Relaxed structures: P-6m2 MoP(0001) on P63/mmc Sm(0001)

9 cells of MoP(0001) on 7 of Sm(0001), with [2-1-10] along [5-4-10]; the film is strained by −0.8% and −0.8% in the plane and +0.6% along its normal. The learned potential PET-MAD placed the film on the substrate, for up to three pairs of terminations. DFT then relaxed up to 6 Å on each side of the interface, with the rest of the substrate held and the rest of the film rigid, and the same atoms of each slab alone.

The interface (36 Mo, 36 P and 28 Sm atoms), relaxed in r2SCAN+rVV10:
100
Lattice="-1.8157 9.4345 0 -7.2627 -6.2897 0 0 0 35.84" pbc="T T F"
Sm -7.261 -4.201 7.026
Sm -5.445 -1.056 7.026
Sm -1.814 -1.056 7.026
Sm -7.261 2.089 7.026
Sm -3.63 2.089 7.026
Sm -5.445 5.234 7.026
Sm -1.814 5.234 7.026
Sm -5.442 -3.144 9.81
Sm -7.257 0.001 9.81
Sm -3.626 0.001 9.81
Sm -9.073 3.146 9.81
Sm -5.442 3.146 9.81
Sm -1.81 3.146 9.81
Sm -3.626 6.291 9.81
Sm -7.24 -2.137 12.633
Sm -5.445 1.018 12.581
Sm -1.784 1.052 12.639
Sm -7.315 4.173 12.635
Sm -3.597 -2.028 12.813
Sm -3.732 4.142 12.784
Sm -1.753 7.234 12.787
Sm -5.384 -3.572 15.745
Sm -6.646 -0.458 15.711
Sm -3.563 0.741 15.697
Sm -6.126 2.839 15.658
Sm -1.504 3.392 15.741
Sm -3.643 6.251 15.71
Sm -0.399 0.107 15.753
P -6.749 -2.431 17.883
P -4.356 -0.499 17.933
P -7.34 0.841 17.937
P -1.826 1.643 17.883
P -4.702 2.754 17.929
P -7.805 3.87 17.876
P -2.439 4.927 17.924
P -5.41 5.901 17.923
P -3.094 7.983 17.923
Mo -5.457 -3.831 19.466
Mo -3.061 -1.783 19.524
Mo -6.141 -0.691 19.494
Mo -0.595 0.314 19.465
Mo -3.632 1.311 19.492
Mo -6.617 2.482 19.499
Mo -1.254 3.466 19.468
Mo -4.224 4.523 19.522
Mo -1.842 6.651 19.523
P -6.694 -2.462 21.066
P -4.29 -0.388 21.081
P -7.281 0.724 21.083
P -1.822 1.709 21.064
P -4.82 2.76 21.083
P -7.873 3.846 21.066
P -2.424 4.876 21.101
P -5.47 5.913 21.1
P -3.049 8.032 21.099
Mo -5.47 -3.853 22.677
Mo -3.049 -1.759 22.682
Mo -6.082 -0.71 22.679
Mo -0.612 0.341 22.676
Mo -3.64 1.371 22.678
Mo -6.663 2.446 22.678
Mo -1.225 3.471 22.678
Mo -4.247 4.524 22.683
Mo -1.827 6.636 22.684
P -6.672 -2.459 24.286
P -4.251 -0.362 24.286
P -7.277 0.686 24.286
P -1.83 1.734 24.286
P -4.856 2.783 24.286
P -7.883 3.831 24.286
P -2.436 4.879 24.286
P -5.462 5.927 24.286
P -3.041 8.024 24.286
Mo -5.462 -3.856 25.87
Mo -3.041 -1.759 25.87
Mo -6.067 -0.711 25.87
Mo -0.62 0.337 25.87
Mo -3.646 1.386 25.87
Mo -6.672 2.434 25.87
Mo -1.225 3.482 25.87
Mo -4.251 4.531 25.87
Mo -1.83 6.627 25.87
P -6.673 -2.455 27.543
P -4.252 -0.359 27.543
P -7.278 0.69 27.543
P -1.831 1.738 27.543
P -4.857 2.786 27.543
P -7.884 3.835 27.543
P -2.437 4.883 27.543
P -5.463 5.931 27.543
P -3.042 8.028 27.543
Mo -5.461 -3.853 28.981
Mo -3.041 -1.756 28.981
Mo -6.067 -0.708 28.981
Mo -0.62 0.341 28.981
Mo -3.646 1.389 28.981
Mo -6.672 2.437 28.981
Mo -1.225 3.485 28.981
Mo -4.251 4.534 28.981
Mo -1.83 6.63 28.981

The strained slab of P-6m2 MoP(0001) alone (36 Mo and 36 P atoms), relaxed in r2SCAN+rVV10:
72
Lattice="-1.8157 9.4345 0 -7.2627 -6.2897 0 0 0 25.6" pbc="T T F"
P -6.68 -2.446 7.23
P -4.259 -0.35 7.23
P -7.285 0.698 7.23
P -1.838 1.747 7.23
P -4.864 2.795 7.23
P -7.891 3.843 7.23
P -2.444 4.891 7.23
P -5.47 5.94 7.23
P -3.049 8.036 7.23
Mo -5.472 -3.852 8.834
Mo -3.051 -1.755 8.834
Mo -6.078 -0.707 8.834
Mo -0.631 0.341 8.834
Mo -3.657 1.39 8.834
Mo -6.683 2.438 8.834
Mo -1.236 3.486 8.834
Mo -4.262 4.534 8.834
Mo -1.841 6.631 8.834
P -6.683 -2.454 10.463
P -4.262 -0.357 10.463
P -7.288 0.691 10.463
P -1.841 1.739 10.463
P -4.867 2.787 10.463
P -7.893 3.836 10.463
P -2.446 4.884 10.463
P -5.472 5.932 10.463
P -3.051 8.029 10.463
Mo -5.471 -3.849 12.048
Mo -3.05 -1.752 12.048
Mo -6.076 -0.704 12.048
Mo -0.629 0.344 12.048
Mo -3.655 1.393 12.048
Mo -6.682 2.441 12.048
Mo -1.235 3.489 12.048
Mo -4.261 4.538 12.048
Mo -1.84 6.634 12.048
P -6.683 -2.454 13.662
P -4.262 -0.358 13.662
P -7.288 0.691 13.662
P -1.841 1.739 13.662
P -4.867 2.787 13.662
P -7.893 3.836 13.662
P -2.446 4.884 13.662
P -5.472 5.932 13.662
P -3.051 8.029 13.662
Mo -5.473 -3.851 15.246
Mo -3.052 -1.754 15.246
Mo -6.078 -0.706 15.246
Mo -0.631 0.342 15.246
Mo -3.657 1.39 15.246
Mo -6.683 2.439 15.246
Mo -1.236 3.487 15.246
Mo -4.262 4.535 15.246
Mo -1.841 6.632 15.246
P -6.684 -2.45 16.918
P -4.263 -0.354 16.918
P -7.289 0.694 16.918
P -1.842 1.743 16.918
P -4.868 2.791 16.918
P -7.894 3.839 16.918
P -2.447 4.888 16.918
P -5.473 5.936 16.918
P -3.052 8.032 16.918
Mo -5.472 -3.848 18.356
Mo -3.051 -1.751 18.356
Mo -6.077 -0.703 18.356
Mo -0.63 0.345 18.356
Mo -3.656 1.394 18.356
Mo -6.683 2.442 18.356
Mo -1.236 3.49 18.356
Mo -4.262 4.538 18.356
Mo -1.841 6.635 18.356

The interface (36 Mo, 36 P and 28 Sm atoms), relaxed in r2SCAN+rVV10:
100
Lattice="-1.8157 9.4345 0 -7.2627 -6.2897 0 0 0 35.84" pbc="T T F"
Sm -7.261 -4.201 6.801
Sm -5.445 -1.056 6.801
Sm -1.814 -1.056 6.801
Sm -7.261 2.089 6.801
Sm -3.63 2.089 6.801
Sm -5.445 5.234 6.801
Sm -1.814 5.234 6.801
Sm -5.442 -3.144 9.586
Sm -7.257 0.001 9.586
Sm -3.626 0.001 9.586
Sm -9.073 3.146 9.586
Sm -5.442 3.146 9.586
Sm -1.81 3.146 9.586
Sm -3.626 6.291 9.586
Sm -1.801 1.02 12.408
Sm -1.803 7.308 12.446
Sm -3.629 -2.151 12.491
Sm -7.237 -2.136 12.472
Sm -5.422 1.008 12.464
Sm -7.217 4.152 12.481
Sm -3.614 4.199 12.492
Sm -3.687 0.033 15.437
Sm -1.727 3.142 15.442
Sm -1.801 9.362 15.433
Sm -5.597 -3.336 15.462
Sm -7.241 -0.022 15.488
Sm -5.2 3.005 15.477
Sm -3.61 6.537 15.474
Mo -7.294 -4.806 17.91
Mo -7.863 -1.762 17.889
Mo -2.378 -0.723 17.917
Mo -5.454 0.421 17.892
Mo -8.545 1.392 17.884
Mo -3.111 2.424 17.919
Mo -6.183 3.576 17.941
Mo -4.782 -2.702 17.953
Mo -3.676 5.484 17.954
P -5.498 -4.457 19.436
P -2.989 -2.442 19.439
P -6.075 -1.344 19.404
P -0.596 -0.311 19.412
P -3.647 0.673 19.416
P -6.716 1.765 19.399
P -1.271 2.827 19.412
P -4.311 3.803 19.443
P -1.831 5.934 19.401
Mo -7.293 -4.86 21.083
Mo -4.86 -2.761 21.08
Mo -7.89 -1.729 21.078
Mo -2.432 -0.684 21.085
Mo -5.477 0.374 21.078
Mo -8.505 1.408 21.079
Mo -3.062 2.45 21.083
Mo -6.1 3.513 21.081
Mo -3.648 5.588 21.08
P -5.476 -4.517 22.663
P -3.044 -2.434 22.663
P -6.079 -1.377 22.66
P -0.627 -0.33 22.661
P -3.659 0.708 22.663
P -6.689 1.765 22.66
P -1.242 2.816 22.664
P -4.271 3.854 22.664
P -1.842 5.953 22.661
Mo -7.29 -4.874 24.267
Mo -4.869 -2.778 24.267
Mo -7.895 -1.73 24.267
Mo -2.448 -0.681 24.267
Mo -5.474 0.367 24.267
Mo -8.5 1.415 24.267
Mo -3.053 2.463 24.267
Mo -6.079 3.512 24.267
Mo -3.658 5.608 24.267
P -5.474 -4.525 25.874
P -3.053 -2.429 25.874
P -6.08 -1.381 25.874
P -0.632 -0.332 25.874
P -3.659 0.716 25.874
P -6.685 1.764 25.874
P -1.238 2.812 25.874
P -4.264 3.861 25.874
P -1.843 5.957 25.874
Mo -7.288 -4.876 27.464
Mo -4.867 -2.779 27.464
Mo -7.893 -1.731 27.464
Mo -2.446 -0.683 27.464
Mo -5.472 0.366 27.464
Mo -8.498 1.414 27.464
Mo -3.051 2.462 27.464
Mo -6.077 3.51 27.464
Mo -3.656 5.607 27.464
P -5.472 -4.525 29.071
P -3.051 -2.428 29.071
P -6.077 -1.38 29.071
P -0.63 -0.332 29.071
P -3.656 0.716 29.071
P -6.683 1.765 29.071
P -1.236 2.813 29.071
P -4.262 3.861 29.071
P -1.841 5.958 29.071

The strained slab of P-6m2 MoP(0001) alone (36 Mo and 36 P atoms), relaxed in r2SCAN+rVV10:
72
Lattice="-1.8157 9.4345 0 -7.2627 -6.2897 0 0 0 25.6" pbc="T T F"
Mo -7.282 -4.89 7.274
Mo -4.861 -2.794 7.274
Mo -7.887 -1.745 7.274
Mo -2.44 -0.697 7.274
Mo -5.466 0.351 7.274
Mo -8.493 1.4 7.274
Mo -3.045 2.448 7.274
Mo -6.072 3.496 7.274
Mo -3.651 5.593 7.274
P -5.467 -4.542 8.68
P -3.046 -2.445 8.68
P -6.072 -1.397 8.68
P -0.625 -0.349 8.68
P -3.651 0.7 8.68
P -6.677 1.748 8.68
P -1.23 2.796 8.68
P -4.256 3.844 8.68
P -1.836 5.941 8.68
Mo -7.281 -4.886 10.361
Mo -4.86 -2.789 10.361
Mo -7.886 -1.741 10.361
Mo -2.439 -0.693 10.361
Mo -5.465 0.355 10.361
Mo -8.491 1.404 10.361
Mo -3.044 2.452 10.362
Mo -6.07 3.5 10.361
Mo -3.649 5.597 10.361
P -5.465 -4.535 11.944
P -3.044 -2.439 11.944
P -6.07 -1.39 11.944
P -0.623 -0.342 11.944
P -3.649 0.706 11.944
P -6.675 1.754 11.944
P -1.228 2.803 11.944
P -4.254 3.851 11.944
P -1.833 5.947 11.944
Mo -7.279 -4.882 13.555
Mo -4.859 -2.785 13.555
Mo -7.885 -1.737 13.555
Mo -2.438 -0.689 13.555
Mo -5.464 0.359 13.555
Mo -8.49 1.408 13.555
Mo -3.043 2.456 13.555
Mo -6.069 3.504 13.555
Mo -3.648 5.601 13.555
P -5.464 -4.533 15.161
P -3.043 -2.437 15.161
P -6.069 -1.388 15.161
P -0.622 -0.34 15.161
P -3.648 0.708 15.161
P -6.674 1.757 15.161
P -1.227 2.805 15.161
P -4.253 3.853 15.161
P -1.833 5.95 15.161
Mo -7.277 -4.883 16.752
Mo -4.856 -2.787 16.752
Mo -7.883 -1.738 16.752
Mo -2.436 -0.69 16.752
Mo -5.462 0.358 16.752
Mo -8.488 1.406 16.752
Mo -3.041 2.455 16.752
Mo -6.067 3.503 16.752
Mo -3.646 5.599 16.752
P -5.462 -4.532 18.359
P -3.041 -2.436 18.359
P -6.067 -1.388 18.359
P -0.62 -0.339 18.359
P -3.646 0.709 18.359
P -6.672 1.757 18.359
P -1.225 2.806 18.359
P -4.251 3.854 18.359
P -1.83 5.95 18.359
